Relaxed structures from a DFT study of interstitial W in YAl3N4 (Cm)

They can include metastable forms and reference structures, such as a clean host or a free molecule. Learned potentials proposed many of the starting structures, and made any amorphous part.

A periodic cell (Al27N36WY9, charge +4), relaxed in r2SCAN:
73
Lattice="0 -9.8123 0 9.1326 0 5.0285 -8.6343 -4.9061 5.0669" pbc="T T T"
Y 0.161 -6.578 0.093
Y 0.119 -3.153 0.143
N -0.668 -8.376 1.045
N 0.087 -4.866 1.343
N 0.225 -1.307 1.472
W 2.721 -8.168 2.01
Al 1.801 -4.872 2.069
Al 1.98 -1.687 2.113
Al 0.397 -9.29 2.301
Al -1.366 -11.406 2.503
Al -1.361 -4.86 2.502
Al -1.708 -8.042 2.559
N 4.515 -8.143 3.147
N 4.809 -1.641 3.439
N -1.086 -9.694 3.482
N -1.234 -6.513 3.476
N 4.917 -4.874 3.511
N -1.213 -3.204 3.461
N 1.322 -8.302 3.809
N -4.68 -13.047 3.937
N 6.983 -9.766 3.921
N -4.664 -6.514 3.942
N 1.283 -4.927 3.901
N 1.329 -11.399 3.957
N -4.633 -9.805 3.984
N 7.161 -6.57 4.01
Al -5.575 -11.414 4.283
Al -5.548 -4.894 4.296
Al 0.411 -6.555 4.419
Al 0.426 -3.251 4.432
Al -5.507 -8.158 4.457
Al 6.448 -4.79 4.647
Al 6.325 -1.702 4.59
Al 0.473 -9.854 4.73
Y 3.275 -11.404 5.023
Y 3.297 -8.156 5.005
Al 6.805 -8.187 5.01
Y 3.253 -4.864 4.952
Y -2.762 -13.027 5.089
Y -2.677 -9.82 5.102
Y -2.767 -6.522 5.1
N -6.172 -11.443 6.19
N -5.923 -4.939 6.249
N 3.349 -6.487 6.296
N -2.36 -4.868 6.328
N 3.443 -3.243 6.323
N -2.284 -11.433 6.409
N 3.327 -9.78 6.378
N -2.503 -8.179 6.42
N 0.255 -3.258 6.426
N -5.807 -8.197 6.544
N 0.177 -6.569 6.457
N 6.053 -11.395 6.557
N 0.167 -9.756 6.585
N 5.809 -8.126 6.633
N 6.051 -4.868 6.572
Al -0.644 -4.879 6.873
Al -0.599 -11.464 7.141
Al 4.976 -6.453 7.14
Al 5.09 -3.245 7.134
Al 4.982 -9.798 7.167
Al -0.812 -8.14 7.191
Al 1.912 -6.559 7.409
Al 1.953 -3.245 7.391
Al 1.881 -9.742 7.508
Al -3.95 -8.196 7.551
Al -3.23 -4.866 7.905
Al -3.146 -11.447 7.984
N 2.003 -4.88 8.326
N 1.906 -11.432 8.372
N 1.986 -8.126 8.519
N -1.279 -8.097 9.109
Y 0.404 -5.056 9.739

A periodic cell (Al27N36WY9, charge +4, atomic moments summing to 1.7 μB), relaxed in r2SCAN:
73
Lattice="0 -9.8123 0 9.1326 0 5.0285 -8.6343 -4.9061 5.0669" pbc="T T T"
Y 0.209 -6.614 0.115
Y 0.108 -3.237 0.101
N -0.593 -8.432 1.05
N 2.253 -9.747 1.28
N 0.068 -4.9 1.367
N 0.113 -1.474 1.454
W 2.816 -8.001 2.066
Al 1.798 -4.859 2.072
Al 1.9 -1.737 2.105
Al 0.468 -9.461 2.238
Al -1.372 -4.892 2.523
Al -1.413 -1.676 2.517
Al -1.635 -8.106 2.563
N 4.557 -8.099 3.048
N -1.066 -9.753 3.466
N -1.215 -6.56 3.469
N 4.938 -4.862 3.528
N -1.264 -3.261 3.52
N 4.801 -1.627 3.452
N 1.354 -8.367 3.701
N 1.286 -4.937 3.906
N 1.3 -1.627 3.944
N -4.718 -13.065 3.978
N -4.613 -9.792 3.978
N 6.96 -9.767 3.98
N 7.195 -6.566 4.04
N -4.692 -6.475 4.006
Al -5.561 -11.394 4.294
Al 0.436 -6.589 4.375
Al -5.641 -4.874 4.399
Al 0.403 -3.277 4.439
Al -5.499 -8.153 4.477
Al 6.307 -1.712 4.625
Al 0.476 -9.877 4.697
Al 6.456 -4.788 4.681
Y 3.361 -8.18 5.009
Al 6.865 -8.19 5.044
Y 3.258 -4.89 4.956
Y 3.248 -1.622 5.019
Y -2.8 -13.032 5.148
Y -2.657 -9.823 5.093
Y -2.747 -6.522 5.083
N -6.115 -11.312 6.173
N 3.371 -6.524 6.302
N -2.325 -4.891 6.344
N 3.44 -3.271 6.325
N -2.227 -11.416 6.416
N 3.35 -9.796 6.362
N -2.504 -8.176 6.413
N 0.207 -6.596 6.429
N 0.279 -3.264 6.426
N -5.806 -8.184 6.547
N 6.017 -11.431 6.585
N 0.198 -9.749 6.562
N 6.043 -4.883 6.598
N 5.845 -8.132 6.653
Al -0.591 -4.895 6.834
Al -0.542 -11.462 7.142
Al 5 -9.812 7.171
Al -0.808 -8.146 7.176
Al 4.983 -6.457 7.183
Al 5.066 -3.278 7.17
Al 1.928 -6.575 7.407
Al 1.962 -3.26 7.404
Al 1.904 -9.743 7.495
Al -3.944 -8.185 7.555
Al -3.188 -4.875 7.918
Al -3.071 -11.405 7.994
N 1.974 -4.898 8.319
N 1.915 -11.427 8.365
N 2.014 -8.136 8.506
N -1.295 -8.092 9.101
Y 0.392 -5.15 9.742

A periodic cell (Al27N36WY9, charge +2), relaxed in r2SCAN:
73
Lattice="0 -9.8123 0 9.1326 0 5.0285 -8.6343 -4.9061 5.0669" pbc="T T T"
Y -0.003 -9.761 0.039
Y 0 -3.348 0.037
N 0.175 -1.649 1.291
N 0.343 -8.04 1.446
N 0.341 -5.067 1.445
Al 2.293 -8.272 1.663
Al 2.294 -4.841 1.662
Al 1.88 -1.65 2.06
Al -1.35 -1.651 2.409
Al -1.355 -8.218 2.474
Al -1.355 -4.895 2.475
W 0.932 -6.553 2.813
N -1.205 -9.85 3.388
N 4.706 -8.206 3.357
N 4.705 -4.911 3.36
N -1.207 -3.263 3.39
N 4.745 -1.653 3.426
N -1.17 -6.559 3.49
N -4.685 -6.553 3.802
N -4.607 -9.8 3.863
N -4.609 -3.309 3.862
N 1.285 -1.652 3.945
N 7.187 -9.792 4.011
N 7.187 -3.325 4.011
Al -5.47 -11.461 4.234
Al -5.507 -8.176 4.329
Al -5.51 -4.934 4.33
N 0.895 -8.059 4.379
N 0.886 -5.056 4.382
Al 6.284 -8.18 4.468
Al 6.284 -4.934 4.469
Al 6.332 -1.652 4.489
Al 0.327 -9.837 4.555
Al 0.323 -3.276 4.557
Y 3.054 -8.161 4.864
Y 3.049 -4.948 4.862
Y -2.71 -9.817 5.018
Y -2.844 -6.56 4.991
Y -2.714 -3.301 5.018
Y 3.233 -1.651 5.032
Al 0.093 -6.56 5.112
N -5.676 -11.464 6.251
N -2.544 -11.466 6.338
N 3.344 -9.749 6.298
N 3.295 -6.554 6.279
N 3.345 -3.365 6.298
N -2.515 -8.16 6.352
N -5.675 -8.082 6.393
N -5.678 -5.03 6.395
N -2.516 -4.96 6.351
N 6.076 -8.168 6.474
N 6.077 -4.944 6.477
N 6.007 -1.65 6.461
N 0.062 -13.072 6.571
N 0.062 -9.857 6.568
N 0.032 -6.559 6.927
Al 5.061 -9.787 7.035
Al 5.021 -6.554 6.997
Al 5.06 -3.325 7.035
Al -0.884 -11.465 7.135
Al -0.892 -8.236 7.243
Al -0.892 -4.882 7.243
Al 1.863 -9.803 7.418
Al 1.863 -3.31 7.42
Al -3.962 -11.464 7.492
Al -3.941 -8.156 7.507
Al 1.896 -6.556 7.547
Al -3.942 -4.962 7.507
N 2.02 -11.461 8.362
N 1.966 -8.223 8.5
N 1.964 -4.89 8.501
N -1.463 -11.463 9.005
Y 0.521 -11.459 9.933

A periodic cell (Al27N36WY9, charge +2, atomic moments summing to 1.7 μB), relaxed in r2SCAN:
73
Lattice="0 -9.8123 0 9.1326 0 5.0285 -8.6343 -4.9061 5.0669" pbc="T T T"
Y -0.006 -9.759 0.006
Y -0.004 -3.324 0.003
N 0.169 -1.636 1.285
N 0.341 -8.088 1.418
N 0.341 -4.993 1.417
Al 2.248 -8.301 1.636
Al 2.251 -4.785 1.634
Al 1.87 -1.637 2.052
Al -1.337 -8.225 2.449
Al -1.342 -1.637 2.408
Al -1.337 -4.861 2.451
W 0.955 -6.539 2.769
N 4.686 -8.197 3.347
N 4.688 -4.894 3.348
N -1.209 -9.835 3.393
N -1.113 -6.545 3.426
N -1.209 -3.25 3.395
N 4.737 -1.639 3.424
N -4.633 -6.54 3.82
N -4.614 -9.797 3.879
N -4.615 -3.285 3.877
N 1.281 -1.636 3.938
N 7.172 -9.781 3.994
N 7.173 -3.306 3.993
Al -5.485 -11.448 4.263
Al -5.485 -8.152 4.338
Al -5.487 -4.931 4.339
N 0.971 -8.064 4.367
N 0.961 -5.021 4.374
Al 0.335 -9.821 4.54
Al 6.275 -8.173 4.455
Al 6.276 -4.912 4.456
Al 0.333 -3.263 4.542
Al 6.322 -1.637 4.483
Y 3.096 -8.154 4.912
Y 3.091 -4.931 4.905
Y -2.711 -9.802 5.017
Y -2.756 -6.545 4.959
Y -2.714 -3.29 5.017
Y 3.225 -1.637 5.026
Al 0.214 -6.545 5.115
N -5.709 -11.451 6.309
N -2.547 -11.452 6.337
N 3.347 -9.758 6.32
N -2.52 -8.142 6.342
N 3.316 -6.541 6.309
N -2.521 -4.95 6.343
N 3.346 -3.331 6.319
N -5.671 -8.053 6.387
N -5.673 -5.032 6.389
N 6.076 -8.164 6.469
N 6.077 -4.921 6.471
N 6.012 -1.636 6.464
N 0.065 -13.059 6.568
N 0.065 -9.84 6.565
N 0.036 -6.544 6.918
Al 5.065 -9.788 7.048
Al 5.047 -6.541 7.008
Al 5.064 -3.297 7.047
Al -0.884 -11.45 7.132
Al -0.899 -8.221 7.23
Al -0.899 -4.867 7.229
Al 1.862 -9.795 7.437
Al 1.862 -3.293 7.438
Al -3.954 -11.451 7.496
Al -3.951 -8.134 7.491
Al -3.953 -4.957 7.491
Al 1.908 -6.543 7.554
N 1.998 -11.448 8.4
N 1.991 -8.201 8.495
N 1.989 -4.887 8.497
N -1.491 -11.449 8.992
Y 0.475 -11.447 9.958

A periodic cell (Al27N36WY9), relaxed in r2SCAN:
73
Lattice="0 -9.8123 0 9.1326 0 5.0285 -8.6343 -4.9061 5.0669" pbc="T T T"
N -0.346 -8.346 1.243
N 0.054 -1.725 1.337
N 0.211 -5.042 1.405
Al 1.781 -1.648 2.03
Al 1.196 -8.526 2.205
Al 1.855 -4.859 2.235
N 3.144 -6.279 2.382
Al -1.322 -4.96 2.495
Al -1.404 -1.66 2.482
Al -1.556 -8.22 2.587
N -1.267 -3.3 3.447
N -1.314 -6.562 3.516
N 5.012 -4.748 3.547
N 4.877 -1.583 3.477
N -1.379 -9.893 3.558
N 5.086 -8.099 3.649
N -4.693 -9.762 3.764
N 1.247 -11.413 3.912
N -4.707 -6.535 3.862
N -4.668 -3.371 3.881
Al -5.557 -11.416 4.008
N 1.011 -8.264 4.002
N 1.2 -4.884 4.035
Al -5.536 -8.164 4.327
Al -5.647 -4.954 4.257
Al 0.298 -6.549 4.504
Al 0.355 -3.252 4.457
Al 0.243 -9.871 4.578
Al 6.534 -4.847 4.583
Al 6.434 -1.726 4.582
Y 3.165 -8.128 4.689
Al 6.614 -8.079 4.754
Y 3.268 -4.931 4.871
Y 3.23 -1.625 4.947
Y -2.722 -12.981 5.119
Y -8.308 -11.57 5.093
Y -2.921 -9.83 5.148
Y -8.5 -8.305 5.089
Y -2.84 -6.441 5.087
W -5.468 -12.549 6.234
N 3.348 -9.703 6.156
N 3.357 -6.592 6.2
N -6.247 -4.861 6.166
N 3.437 -3.307 6.259
N -2.531 -8.116 6.363
N -2.34 -4.829 6.375
N 0.178 -3.234 6.429
N -2.305 -11.382 6.471
N 0.128 -9.749 6.509
N 0.14 -6.566 6.469
N 6.093 -4.93 6.512
N 6.009 -1.639 6.498
N -5.795 -8.156 6.578
N 5.977 -8.15 6.584
Al 5.015 -9.747 6.993
Al 5.02 -6.551 7.05
Al -0.621 -4.887 7.036
Al -0.825 -8.154 7.123
Al 5.105 -3.335 7.058
Al -0.628 -11.402 7.202
Al 1.883 -9.718 7.305
Al 1.888 -6.573 7.329
Al 1.897 -3.277 7.283
Al -3.918 -8.107 7.568
Al -3.491 -11.357 7.838
Al -3.103 -14.636 7.998
N 1.93 -11.405 8.129
N 1.918 -4.906 8.24
N 1.993 -8.147 8.394
N -1.254 -8.135 9.041
N -1.419 -4.932 8.982
N -1.212 -11.378 9.102
Y 0.558 -5.053 9.997

A periodic cell (Al27N36WY9, charge -2), relaxed in r2SCAN:
73
Lattice="0 -9.8123 0 9.1326 0 5.0285 -8.6343 -4.9061 5.0669" pbc="T T T"
N 0.062 -4.951 1.36
N 0.172 -1.656 1.435
N -0.219 -8.316 1.483
Al 1.739 -4.918 2.194
N 2.795 -3.298 2.252
Al -1.398 -4.924 2.522
Al 1.71 -1.705 2.453
Al -1.376 -11.459 2.551
N 2.701 -9.847 2.635
Al 1.229 -8.515 2.584
Al -1.605 -8.215 2.639
Al 4.702 -3.288 2.621
N 5.004 -8.24 3.486
N 5.035 -4.941 3.512
N -1.319 -3.316 3.488
N 4.982 -1.673 3.528
N -4.54 -12.823 3.637
N -1.499 -9.876 3.632
N -4.667 -9.704 3.643
Al -5.42 -8.06 3.644
N -1.429 -6.533 3.558
N -4.647 -6.418 3.689
Al -5.582 -11.317 4.011
N 1.099 -5.015 4.035
N 0.982 -11.492 4.212
Al -5.426 -4.613 4.22
N 0.836 -8.251 4.333
Al 6.539 -1.627 4.522
Al 6.551 -8.285 4.632
Al 0.168 -6.552 4.637
Al 6.561 -4.848 4.592
Al 0.255 -3.358 4.579
Al 0.081 -9.902 4.74
Y 3.101 -8.138 4.67
Y 3.213 -4.862 4.767
Y 3.162 -1.555 4.791
Y -8.409 -8.193 5.084
Y -2.954 -6.525 5.14
Y -8.309 -4.912 5.113
Y -2.811 -13.142 5.18
Y -8.354 -11.585 5.189
Y -3.072 -9.938 5.22
N -5.995 -11.046 5.888
N 3.349 -6.522 6.139
N 3.409 -3.234 6.138
N 3.346 -9.733 6.159
N -2.177 -11.49 6.383
N -2.581 -8.226 6.403
N 6.123 -1.584 6.417
W -5.461 -12.754 6.476
N 5.978 -8.144 6.482
N -2.405 -4.983 6.493
N 6.084 -4.856 6.454
N 0.176 -3.367 6.54
N 0.08 -9.779 6.645
N 0.077 -6.542 6.593
Al 5.075 -9.807 6.89
Al 5.059 -6.437 6.902
Al 5.121 -3.179 6.907
Al -0.53 -11.497 7.2
Al -0.856 -8.172 7.171
Al -0.749 -4.927 7.23
Al 1.851 -9.741 7.285
Al 1.875 -6.455 7.295
Al 1.94 -3.273 7.286
Al -3.883 -4.975 7.641
Al -3.078 -11.499 7.94
N 1.87 -11.402 8.198
N 1.97 -8.1 8.281
N 2.069 -4.854 8.287
N -1.326 -11.498 9.059
N -1.209 -8.164 9.081
N -1.156 -4.929 9.124

A periodic cell (Al27N36WY9, charge -2, atomic moments summing to 1.4 μB), relaxed in r2SCAN:
73
Lattice="0 -9.8123 0 9.1326 0 5.0285 -8.6343 -4.9061 5.0669" pbc="T T T"
N 0.069 -4.961 1.38
N 0.164 -1.668 1.449
N -0.145 -8.366 1.458
Al 1.768 -4.933 2.208
N 2.807 -3.298 2.282
Al 1.727 -1.706 2.441
Al 1.312 -8.577 2.546
Al -1.387 -4.927 2.531
Al -1.554 -8.239 2.605
Al 4.712 -3.262 2.647
Al -1.376 -1.66 2.566
Al 4.724 -0.059 2.629
N 2.767 -9.867 2.67
N 4.956 -8.18 3.485
N -1.404 -6.56 3.521
N -1.343 -3.324 3.517
N -1.506 -9.877 3.629
N -4.657 -9.711 3.624
Al -5.415 -8.064 3.562
N 5.099 -4.849 3.581
N -4.587 -3.074 3.624
N 4.995 -1.663 3.559
N -4.626 -6.42 3.682
Al -5.576 -11.329 4.005
N 1.085 -5.004 4.046
Al -5.489 -4.685 4.139
N 0.986 -11.495 4.205
N 0.852 -8.275 4.293
Al 6.543 -1.634 4.538
Al 6.521 -8.248 4.597
Al 0.182 -6.571 4.598
Al 6.617 -4.819 4.625
Al 0.243 -3.356 4.583
Al 0.079 -9.91 4.727
Y 3.081 -8.158 4.733
Y 3.225 -4.91 4.742
Y 3.167 -1.577 4.803
Y -8.342 -8.208 5.113
Y -2.913 -6.555 5.112
Y -8.384 -4.973 5.072
Y -2.874 -13.104 5.151
Y -8.321 -11.596 5.203
Y -3.083 -9.911 5.231
N -6.004 -10.974 5.834
N 3.39 -3.272 6.124
N 3.355 -9.767 6.183
N 3.359 -6.531 6.171
N -2.212 -11.477 6.391
N -2.578 -8.217 6.423
N 6.127 -1.604 6.432
N 6.008 -8.153 6.464
N -2.516 -4.961 6.458
N 6.103 -4.859 6.471
N 0.127 -3.363 6.533
N 0.073 -9.787 6.635
N 0.029 -6.537 6.558
W -5.306 -12.456 6.799
Al 5.098 -9.818 6.882
Al 5.09 -6.442 6.888
Al 5.105 -3.204 6.893
Al -0.569 -11.496 7.204
Al -0.851 -8.177 7.185
Al -0.824 -4.918 7.191
Al 1.84 -9.772 7.286
Al 1.832 -6.46 7.263
Al 1.905 -3.285 7.254
Al -3.124 -11.406 7.955
N 1.874 -11.432 8.199
N 1.961 -8.104 8.243
N 2.009 -4.864 8.247
N -1.309 -11.476 9.066
N -1.145 -8.135 9.103
N -1.221 -4.909 9.084

A periodic cell (Al27N36WY9, charge -4), relaxed in r2SCAN:
73
Lattice="0 -9.8123 0 9.1326 0 5.0285 -8.6343 -4.9061 5.0669" pbc="T T T"
Y 0.083 -9.688 0.071
Y 0.085 -3.256 0.069
N -0.11 -1.556 1.406
N 0.391 -8.081 1.536
N 0.411 -4.854 1.543
Al 2.401 -8.602 1.75
Al 2.185 -4.072 2.041
Al -1.563 -11.428 2.552
Al -1.338 -8.189 2.566
Al -1.362 -4.848 2.557
Al 1.342 -1.465 2.553
W 1.131 -6.481 2.761
N 4.814 -8.215 3.382
N 4.842 -4.91 3.409
N 4.882 -1.66 3.41
N -1.433 -9.789 3.546
N -1.3 -6.511 3.495
N -1.427 -3.252 3.541
N -4.648 -9.921 3.638
N -4.707 -6.597 3.61
N -4.633 -3.253 3.609
N 7.283 -6.559 4.032
N 7.266 -9.79 4.064
N 7.272 -3.308 4.07
Al -5.508 -11.51 4.206
Al -5.413 -8.281 4.189
Al -5.391 -4.894 4.154
N 0.833 -11.402 4.36
N 0.785 -8.028 4.45
Al 6.352 -8.164 4.489
N 0.807 -5.01 4.465
Al 6.371 -4.943 4.497
Al 6.403 -1.64 4.514
Y 2.975 -8.183 4.72
Y 3.018 -4.969 4.749
Al 0.122 -3.291 4.731
Al 0.103 -9.731 4.756
Y 3.08 -1.663 4.765
Y -8.487 -11.382 5.055
Y -3.084 -6.534 5.133
Al -0.002 -6.522 5.109
Y -3.017 -13.138 5.175
Y -3.009 -9.773 5.165
N -4.909 -4.809 5.949
N -4.998 -8.421 6.009
N -5.655 -11.735 6.131
N 3.274 -9.826 6.146
N 3.278 -3.299 6.144
N 3.337 -6.583 6.161
N -2.577 -11.446 6.423
N 6.08 -8.201 6.432
N -2.298 -8.112 6.368
N -2.268 -4.979 6.368
N 6.079 -4.919 6.434
N 5.97 -1.647 6.404
N 0.07 -13.063 6.716
N 0.06 -9.828 6.732
Al 4.998 -9.838 6.897
Al 5.059 -6.577 6.895
Al 5.011 -3.281 6.883
N 0.159 -6.548 6.984
Al -0.899 -11.452 7.223
Al -0.763 -8.195 7.311
Al -0.746 -4.891 7.314
Al 1.887 -9.843 7.399
Al 1.888 -3.281 7.395
Al -4.189 -11.458 7.492
Al -3.786 -8.191 7.509
Al 2.017 -6.572 7.503
Al -3.778 -4.954 7.502
N 1.986 -11.472 8.361
N 2.021 -8.242 8.473
N 2.024 -4.895 8.468

A periodic cell (Al27N36WY9, charge +6), relaxed in r2SCAN:
73
Lattice="0 -9.8123 0 9.1326 0 5.0285 -8.6343 -4.9061 5.0669" pbc="T T T"
Y -1.63 -9.768 1.035
N 0.402 -8.34 1.126
N 0.213 -4.714 1.247
N 0.578 -1.238 1.244
N 2.865 -9.788 1.841
Al 1.884 -4.801 2.056
Al 2.318 -1.714 2.275
Al 2.637 -7.981 2.483
Al -1.161 -4.818 2.453
Al -0.167 -8.087 2.922
Al -0.271 -1.661 2.933
N 4.442 -8.055 3.262
N 4.488 -1.686 3.29
N -0.829 -9.753 3.395
N -0.936 -6.492 3.366
N 4.743 -4.822 3.402
N -1.164 -3.205 3.496
N -4.491 -6.58 3.793
N -4.687 -9.949 3.914
N 7.011 -9.783 3.863
N 1.387 -8.064 4.003
N 1.382 -4.806 4.004
N 1.292 -1.725 3.997
Al 6.121 -8.097 4.173
Al 6.174 -1.685 4.157
Al 6.374 -4.868 4.295
Al -5.488 -8.185 4.409
N -5.405 -13.389 4.586
Al -5.749 -11.448 4.649
Al 0.521 -6.354 4.622
Al 0.657 -9.8 4.739
Al 0.382 -3.381 4.688
Y -2.605 -9.822 4.805
Y -3.053 -13.099 4.907
Y -2.585 -6.506 4.933
Y 3.299 -4.907 5.037
Y 8.899 -6.485 5.113
Y 3.254 -1.872 5.182
Y 3.334 -8.131 5.284
W -7.053 -14.445 5.459
N 5.76 -1.574 6.128
N -2.572 -11.464 6.198
N 5.654 -8.319 6.151
N -2.569 -8.208 6.226
N 3.049 -9.959 6.313
N -2.548 -4.821 6.296
N -5.74 -8.172 6.432
N 6.194 -4.968 6.431
N 0.055 -9.814 6.534
N 0.046 -6.52 6.491
N -5.768 -11.276 6.61
N 3.331 -6.379 6.577
N 0.166 -3.274 6.589
Al 5.406 -3.287 6.688
N 3.541 -3.502 6.826
Al 5.238 -6.678 7.017
Al -0.905 -11.464 7.05
Al 4.736 -9.957 7.09
Al -0.912 -8.193 7.063
Al -0.877 -4.865 7.159
Al -4.026 -8.224 7.34
Al -3.959 -11.245 7.388
Al 1.686 -6.627 7.483
Al -3.943 -4.914 7.486
Al 1.706 -9.849 7.585
Al 1.76 -13.039 7.687
Al 3.666 -4.985 8.224
N 1.98 -8.2 8.458
N 1.802 -11.418 8.622
N 1.751 -5.05 8.588
N -1.533 -11.451 8.87
N -1.414 -8.133 8.918
Y 0.525 -7.901 10.067

A periodic cell (Al27N36WY9, charge -3, atomic moments summing to 0.8 μB), relaxed in r2SCAN:
73
Lattice="0 -9.8123 0 9.1326 0 5.0285 -8.6343 -4.9061 5.0669" pbc="T T T"
Y 0.074 -9.666 0.089
Y 0.075 -3.234 0.08
N -0.093 -1.536 1.402
N 0.324 -8.005 1.533
N 0.375 -4.878 1.533
Al 2.443 -8.581 1.751
Al 2.192 -4.11 2.017
Al -1.554 -11.421 2.546
Al -1.399 -4.851 2.547
Al 1.353 -1.465 2.548
Al -1.392 -8.176 2.556
W 1.047 -6.475 2.801
N 4.8 -8.21 3.381
N 4.825 -4.932 3.405
N 4.883 -1.666 3.408
N -1.422 -9.779 3.534
N -1.323 -6.508 3.507
N -1.407 -3.251 3.523
N -4.643 -9.922 3.643
N -4.729 -6.599 3.609
N -4.627 -3.254 3.616
N 7.284 -6.564 4.019
N 7.266 -9.786 4.069
N 7.269 -3.322 4.074
Al -5.491 -11.51 4.218
Al -5.419 -8.289 4.193
Al -5.395 -4.891 4.158
N 0.849 -11.398 4.35
N 0.781 -8.003 4.44
N 0.788 -5.039 4.446
Al 6.345 -8.162 4.49
Al 6.363 -4.952 4.496
Al 6.404 -1.644 4.514
Al 0.11 -9.724 4.747
Y 2.969 -8.187 4.738
Al 0.133 -3.292 4.722
Y 3.004 -4.961 4.753
Y 3.089 -1.663 4.772
Y -8.482 -11.354 5.019
Al -0.061 -6.528 5.135
Y -2.986 -13.156 5.153
Y -2.99 -9.771 5.151
Y -3.123 -6.546 5.153
N -4.992 -8.425 6.013
N -4.898 -4.805 5.952
N 3.282 -9.822 6.146
N 3.285 -3.31 6.142
N -5.635 -11.715 6.178
N 3.319 -6.577 6.156
N -2.544 -11.457 6.394
N 6.061 -8.196 6.429
N -2.287 -8.116 6.369
N -2.252 -4.993 6.367
N 6.066 -4.925 6.43
N 5.976 -1.647 6.404
N 0.089 -13.071 6.707
N 0.076 -9.831 6.725
Al 5.004 -9.841 6.902
Al 5.041 -6.575 6.896
Al 5.017 -3.28 6.887
N 0.165 -6.553 6.997
Al -0.875 -11.458 7.206
Al -0.755 -8.205 7.319
Al -0.734 -4.892 7.322
Al 1.895 -9.846 7.401
Al 1.899 -3.285 7.401
Al -4.1 -11.469 7.471
Al -3.774 -8.201 7.51
Al 2.017 -6.573 7.523
Al -3.757 -4.956 7.503
N 2.009 -11.477 8.36
N 2.012 -8.255 8.486
N 2.015 -4.889 8.485

A periodic cell (Al27N36WY9, charge -1, atomic moments summing to 0.8 μB), relaxed in r2SCAN:
73
Lattice="0 -9.8123 0 9.1326 0 5.0285 -8.6343 -4.9061 5.0669" pbc="T T T"
N -0.398 -8.374 1.222
N 0.029 -1.786 1.343
N 0.196 -5.081 1.418
Al 1.766 -1.674 2.032
Al 1.188 -8.552 2.149
Al 1.864 -4.929 2.22
N 3.181 -6.307 2.533
Al -1.327 -4.965 2.51
Al -1.421 -1.681 2.487
Al -1.565 -8.233 2.6
N -1.326 -6.576 3.524
N -1.296 -3.311 3.471
N 4.895 -1.586 3.469
N -1.394 -9.912 3.564
N 5.05 -4.724 3.562
N -4.685 -9.72 3.736
N 5.123 -8.11 3.672
N -4.72 -6.486 3.865
N -4.689 -3.314 3.859
N 1.234 -1.617 3.916
Al -5.572 -11.363 4.016
N 1.001 -8.279 3.965
N 1.174 -4.893 4.029
Al -5.527 -8.136 4.316
Al -5.67 -4.897 4.301
Al 0.297 -6.561 4.492
Al 0.339 -3.261 4.464
Al 0.238 -9.88 4.565
Y 3.167 -8.097 4.641
Al 6.559 -4.843 4.596
Al 6.449 -1.731 4.58
Al 6.659 -8.086 4.774
Y 3.263 -4.922 4.831
Y 3.232 -1.61 4.922
Y -8.263 -11.604 5.101
Y -8.474 -8.349 5.088
Y -2.847 -6.442 5.091
Y -2.771 -12.992 5.151
Y -2.938 -9.847 5.155
N 3.343 -9.679 6.124
W -5.485 -12.472 6.214
N 3.363 -6.573 6.178
N -6.318 -4.925 6.202
N 3.435 -3.293 6.23
N -2.528 -8.122 6.358
N -2.305 -4.848 6.374
N 0.186 -3.231 6.436
N -2.304 -11.386 6.489
N 0.125 -9.742 6.5
N 0.157 -6.575 6.462
N 6.095 -4.912 6.521
N 6.002 -1.63 6.489
N -5.796 -8.179 6.584
N 5.971 -8.129 6.593
Al 5.005 -9.726 6.971
Al 5.013 -6.523 7.047
Al -0.593 -4.891 7.043
Al -0.821 -8.151 7.119
Al 5.089 -3.314 7.062
Al -0.621 -11.401 7.213
Al 1.887 -9.701 7.284
Al 1.907 -6.557 7.321
Al 1.912 -3.26 7.281
Al -3.912 -8.112 7.569
Al -3.486 -11.353 7.872
Al -3.087 -14.634 7.991
N 1.929 -11.378 8.109
N 1.913 -4.892 8.235
N 2.002 -8.13 8.383
N -1.225 -8.133 9.04
N -1.404 -4.947 8.973
N -1.195 -11.373 9.109
Y 0.574 -5.092 10.007

A periodic cell (Al27N36WY9, charge +1, atomic moments summing to 0.9 μB), relaxed in r2SCAN:
73
Lattice="0 -9.8123 0 9.1326 0 5.0285 -8.6343 -4.9061 5.0669" pbc="T T T"
Y -0.001 -9.764 0.009
Y 0 -3.347 0.005
N 0.166 -1.651 1.288
N 0.34 -8.106 1.441
N 0.339 -5.002 1.441
Al 2.264 -8.3 1.684
Al 2.266 -4.811 1.682
Al 1.868 -1.65 2.051
Al -1.35 -1.653 2.406
Al -1.334 -8.235 2.468
Al -1.334 -4.882 2.468
W 0.959 -6.552 2.767
N 4.705 -8.214 3.35
N -1.22 -9.862 3.4
N 4.704 -4.907 3.351
N -1.221 -3.256 3.402
N 4.739 -1.654 3.429
N -1.126 -6.56 3.451
N -4.652 -6.552 3.804
N -4.607 -9.803 3.863
N -4.607 -3.305 3.861
N 1.278 -1.65 3.944
N 7.171 -9.795 4.003
N 7.166 -6.556 3.952
N 7.172 -3.32 4.001
Al -5.484 -11.461 4.249
Al -5.491 -8.169 4.332
Al -5.493 -4.939 4.332
N 0.893 -8.075 4.422
N 0.887 -5.038 4.426
Al 6.281 -8.18 4.466
Al 6.28 -4.932 4.466
Al 6.329 -1.651 4.489
Al 0.318 -9.834 4.562
Al 0.316 -3.277 4.563
Y 3.042 -8.149 4.857
Y 3.039 -4.962 4.856
Y -2.713 -9.824 5.025
Y -2.788 -6.56 4.967
Y -2.715 -3.294 5.025
Y 3.225 -1.65 5.032
Al 0.155 -6.558 5.125
N -5.701 -11.463 6.238
N 3.337 -9.749 6.295
N -2.515 -8.157 6.344
N 3.309 -6.555 6.281
N -2.516 -4.962 6.344
N 3.337 -3.364 6.296
N -2.555 -11.465 6.356
N -5.661 -8.069 6.386
N -5.664 -5.043 6.388
N 6.075 -8.177 6.473
N 6.076 -4.936 6.474
N 5.999 -1.65 6.459
N 0.052 -13.06 6.587
N 0.052 -9.864 6.584
N 0.025 -6.556 6.95
Al 5.054 -9.789 7.034
Al 5.036 -6.555 6.993
Al 5.053 -3.324 7.034
Al -0.892 -11.463 7.159
Al -0.894 -8.235 7.237
Al -0.894 -4.879 7.237
Al 1.857 -9.806 7.424
Al 1.857 -3.309 7.426
Al -4.001 -11.466 7.488
Al -3.941 -8.151 7.499
Al 1.903 -6.558 7.537
Al -3.942 -4.969 7.498
N 2.01 -11.461 8.37
N 1.989 -8.216 8.49
N 1.988 -4.9 8.491
Y 0.523 -11.461 9.97
